Relaxed crystal structures

Ca3YTe4 (C2/m), relaxed in r2SCAN:
{"group": "C2/m", "cell": {"a": 14.126, "b": 6.296, "c": 12.615, "beta": 116.74}, "sites": [["Y", "4i", 0.1229, 0, 0.1842], ["Ca", "4i", 0.1252, 0, 0.6868], ["Ca", "4i", 0.3763, 0, 0.5634], ["Ca", "4i", 0.3742, 0, 0.0623], ["Te", "4i", 0.123, 0, 0.9381], ["Te", "4i", 0.3708, 0, 0.3105], ["Te", "4i", 0.1249, 0, 0.4333], ["Te", "4i", 0.3756, 0, 0.8132]]}

NaCaYTe3 (P3m1), relaxed in r2SCAN:
{"group": "P3m1", "cell": {"a": 4.482, "c": 11.201}, "sites": [["Y", "1a", 0, 0, 0], ["Te", "1b", "1/3", "2/3", 0.161], ["Ca", "1c", "2/3", "1/3", 0.352], ["Te", "1a", 0, 0, 0.4957], ["Na", "1b", "1/3", "2/3", 0.6522], ["Te", "1c", "2/3", "1/3", 0.8525]]}

NaScTe2 (P-3m1), relaxed in r2SCAN:
{"group": "P-3m1", "cell": {"a": 4.217, "c": 7.559}, "sites": [["Na", "1a", 0, 0, 0], ["Sc", "1b", 0, 0, 0.5], ["Te", "2d", "1/3", "2/3", 0.2797]]}

K2CaSc2Te5 (R3m), relaxed in r2SCAN:
{"group": "R3m", "cell": {"a": 4.367, "c": 59.895}, "sites": [["Sc", "3a", 0, 0, 0], ["Te", "3a", 0, 0, 0.694], ["Ca", "3a", 0, 0, 0.3984], ["Te", "3a", 0, 0, 0.0919], ["K", "3a", 0, 0, 0.7973], ["Te", "3a", 0, 0, 0.5061], ["Sc", "3a", 0, 0, 0.1989], ["Te", "3a", 0, 0, 0.8926], ["K", "3a", 0, 0, 0.5984], ["Te", "3a", 0, 0, 0.3072]]}

Rb2CaSc2Te5 (R3m), relaxed in r2SCAN:
{"group": "R3m", "cell": {"a": 4.388, "c": 61.828}, "sites": [["Sc", "3a", 0, 0, 0], ["Te", "3a", 0, 0, 0.693], ["Ca", "3a", 0, 0, 0.3963], ["Te", "3a", 0, 0, 0.0887], ["Rb", "3a", 0, 0, 0.7958], ["Te", "3a", 0, 0, 0.506], ["Sc", "3a", 0, 0, 0.1978], ["Te", "3a", 0, 0, 0.8905], ["Rb", "3a", 0, 0, 0.598], ["Te", "3a", 0, 0, 0.3082]]}

K3BaY3Te7 (P3m1), relaxed in r2SCAN:
{"group": "P3m1", "cell": {"a": 4.555, "c": 28.974}, "sites": [["Y", "1a", 0, 0, 0], ["Te", "1b", "1/3", "2/3", 0.0592], ["Ba", "1c", "2/3", "1/3", 0.1494], ["Te", "1a", 0, 0, 0.2164], ["K", "1c", "2/3", "1/3", 0.2969], ["Te", "1b", "1/3", "2/3", 0.3806], ["Y", "1a", 0, 0, 0.4378], ["Te", "1c", "2/3", "1/3", 0.4978], ["K", "1a", 0, 0, 0.5797], ["Te", "1b", "1/3", "2/3", 0.6634], ["Y", "1c", "2/3", "1/3", 0.7208], ["Te", "1a", 0, 0, 0.7799], ["K", "1b", "1/3", "2/3", 0.859], ["Te", "1c", "2/3", "1/3", 0.9426]]}

K3CaY3Te7 (P3m1), relaxed in r2SCAN:
{"group": "P3m1", "cell": {"a": 4.498, "c": 28.474}, "sites": [["Y", "1a", 0, 0, 0], ["Te", "1b", "1/3", "2/3", 0.0611], ["Ca", "1c", "2/3", "1/3", 0.1398], ["Te", "1a", 0, 0, 0.1942], ["K", "1c", "2/3", "1/3", 0.2783], ["Te", "1b", "1/3", "2/3", 0.3636], ["Y", "1a", 0, 0, 0.4229], ["Te", "1c", "2/3", "1/3", 0.4845], ["K", "1a", 0, 0, 0.5684], ["Te", "1b", "1/3", "2/3", 0.6537], ["Y", "1c", "2/3", "1/3", 0.7132], ["Te", "1a", 0, 0, 0.774], ["K", "1b", "1/3", "2/3", 0.8553], ["Te", "1c", "2/3", "1/3", 0.9405]]}

KLaTe2 (R-3m), relaxed in SCAN:
{"group": "R-3m", "cell": {"a": 4.707, "c": 24.387}, "sites": [["K", "3a", 0, 0, 0], ["La", "3b", 0, 0, 0.5], ["Te", "6c", 0, 0, 0.2397]]}

LaTe (Fm-3m), relaxed in SCAN:
{"group": "Fm-3m", "cell": {"a": 6.481}, "sites": [["La", "4a", 0, 0, 0], ["Te", "4b", 0.5, 0.5, 0.5]]}

Rb3CaY3Te7 (P3m1), relaxed in BEEF-vdW:
{"group": "P3m1", "cell": {"a": 4.562, "c": 29.829}, "sites": [["Y", "1a", 0, 0, 0], ["Te", "1b", "1/3", "2/3", 0.0579], ["Ca", "1c", "2/3", "1/3", 0.1342], ["Te", "1a", 0, 0, 0.1856], ["Rb", "1c", "2/3", "1/3", 0.2734], ["Te", "1b", "1/3", "2/3", 0.3624], ["Y", "1a", 0, 0, 0.4191], ["Te", "1c", "2/3", "1/3", 0.4777], ["Rb", "1a", 0, 0, 0.5658], ["Te", "1b", "1/3", "2/3", 0.6556], ["Y", "1c", "2/3", "1/3", 0.7126], ["Te", "1a", 0, 0, 0.7701], ["Rb", "1b", "1/3", "2/3", 0.855], ["Te", "1c", "2/3", "1/3", 0.9433]]}
